Relaxed crystal structures

DyCuS2 (Pnma), relaxed in r2SCANh:
{"group": "Pnma", "cell": {"a": 13.418, "b": 3.947, "c": 6.243}, "sites": [["Dy", "4c", 0.1346, 0.25, 0.0023], ["Cu", "4c", 0.4556, 0.25, 0.1218], ["S", "4c", 0.2967, 0.25, 0.2589], ["S", "4c", 0.4613, 0.25, 0.7447]]}

Cu4B12S7 (F4132), relaxed in r2SCANh:
{"group": "F4_132", "cell": {"a": 13.304}, "sites": [["Cu", "32e", 0.8446, 0.8446, 0.8446], ["S", "8b", 0.5, 0.5, 0.5], ["S", "48g", 0.125, 0.2397, 0.0103], ["B", "96h", 0.0658, 0.1106, 0.0021]]}

Cu6B24S13 (F23), relaxed in r2SCANh:
{"group": "F23", "cell": {"a": 13.315}, "sites": [["Cu", "24f", 0.3374, 0, 0], ["S", "4b", 0.5, 0.5, 0.5], ["S", "48h", 0.1304, 0.2348, 0.0091], ["B", "48h", 0.0667, 0.1088, 0.0013], ["B", "48h", 0.1835, 0.2485, 0.1402]]}

CuB4S2 (F23), relaxed in r2SCANh:
{"group": "F23", "cell": {"a": 13.005}, "sites": [["Cu", "24f", 0.3643, 0, 0], ["S", "48h", 0.1275, 0.2432, 0.0063], ["B", "48h", 0.0674, 0.1119, 0.0008], ["B", "48h", 0.1825, 0.2493, 0.1388]]}

Cu4B12S7 (I41), relaxed in r2SCANh:
{"group": "I4_1", "cell": {"a": 9.412, "c": 13.398}, "sites": [["Cu", "8b", 0.3518, 0.3546, -0.012], ["Cu", "8b", -0.3477, 0.3447, 0.0019], ["S", "4a", 0, 0, 0.5541], ["S", "8b", -0.1098, 0.3642, 0.0175], ["S", "8b", 0.365, -0.108, -0.0066], ["S", "8b", 0.2245, 0.253, 0.1255], ["B", "8b", -0.0439, 0.1763, 0.0065], ["B", "8b", 0.1763, -0.0428, 0.003], ["B", "8b", 0.107, 0.1102, 0.0703], ["B", "8b", 0.1092, 0.1073, -0.0617], ["B", "8b", -0.0656, 0.0681, 0.1138], ["B", "8b", 0.0687, -0.066, -0.1041]]}

Cu8B24S13 (P1), relaxed in r2SCANh:
{"group": "P1", "cell": {"a": 9.277, "b": 9.299, "c": 9.215, "alpha": 60.11, "beta": 60.33, "gamma": 59.82}, "sites": [["Cu", "1a", 0.365, 0.635, 0.635], ["Cu", "1a", 0.6269, 0.3622, 0.3686], ["Cu", "1a", 0.6264, 0.3672, 0.6362], ["Cu", "1a", 0.3643, 0.6277, 0.3702], ["Cu", "1a", 0.6313, 0.6274, 0.3695], ["Cu", "1a", 0.5937, 0.8798, 0.9074], ["Cu", "1a", 0.8985, 0.5997, 0.8844], ["Cu", "1a", 0.8729, 0.8974, 0.6137], ["S", "1a", 0.7219, 0.7267, 0.7354], ["S", "1a", 0.1208, 0.8844, 0.3656], ["S", "1a", 0.345, 0.1221, 0.8965], ["S", "1a", 0.8857, 0.3506, 0.1293], ["S", "1a", 0.8823, 0.1249, 0.6267], ["S", "1a", 0.6146, 0.8862, 0.1349], ["S", "1a", 0.124, 0.6157, 0.895], ["S", "1a", 0.3504, 0.6118, 0.1357], ["S", "1a", 0.1149, 0.3507, 0.6329], ["S", "1a", 0.6129, 0.1211, 0.3677], ["S", "1a", 0.6102, 0.3523, 0.9001], ["S", "1a", 0.8854, 0.6149, 0.3668], ["S", "1a", 0.3524, 0.8887, 0.6307], ["B", "1a", 0.0356, 0.9487, 0.185], ["B", "1a", 0.168, 0.036, 0.9653], ["B", "1a", 0.9482, 0.1683, 0.0509], ["B", "1a", 0.1685, 0.8116, 0.0545], ["B", "1a", 0.0355, 0.1715, 0.8252], ["B", "1a", 0.8101, 0.0391, 0.1858], ["B", "1a", 0.8099, 0.1704, 0.9634], ["B", "1a", 0.9481, 0.8123, 0.1857], ["B", "1a", 0.1682, 0.9499, 0.8278], ["B", "1a", 0.9475, 0.0383, 0.8281], ["B", "1a", 0.8127, 0.9504, 0.0518], ["B", "1a", 0.0369, 0.8143, 0.9633], ["B", "1a", 0.1958, 0.2852, 0.439], ["B", "1a", 0.4188, 0.1995, 0.3007], ["B", "1a", 0.2822, 0.4198, 0.2157], ["B", "1a", 0.4181, 0.0673, 0.2147], ["B", "1a", 0.1983, 0.4192, 0.0804], ["B", "1a", 0.0658, 0.201, 0.4328], ["B", "1a", 0.0642, 0.4216, 0.2986], ["B", "1a", 0.2837, 0.067, 0.4368], ["B", "1a", 0.4187, 0.2841, 0.0804], ["B", "1a", 0.2838, 0.1974, 0.0791], ["B", "1a", 0.0662, 0.2854, 0.2107], ["B", "1a", 0.1982, 0.0671, 0.2991]]}

CuSbS2 (Pnma), relaxed in r2SCANh:
{"group": "Pnma", "cell": {"a": 6.07, "b": 3.786, "c": 14.604}, "sites": [["Sb", "4c", 0.2305, 0.25, 0.0668], ["Cu", "4c", 0.7478, 0.75, 0.1736], ["S", "4c", 0.6221, 0.25, 0.0989], ["S", "4c", 0.1255, 0.75, 0.1774]]}
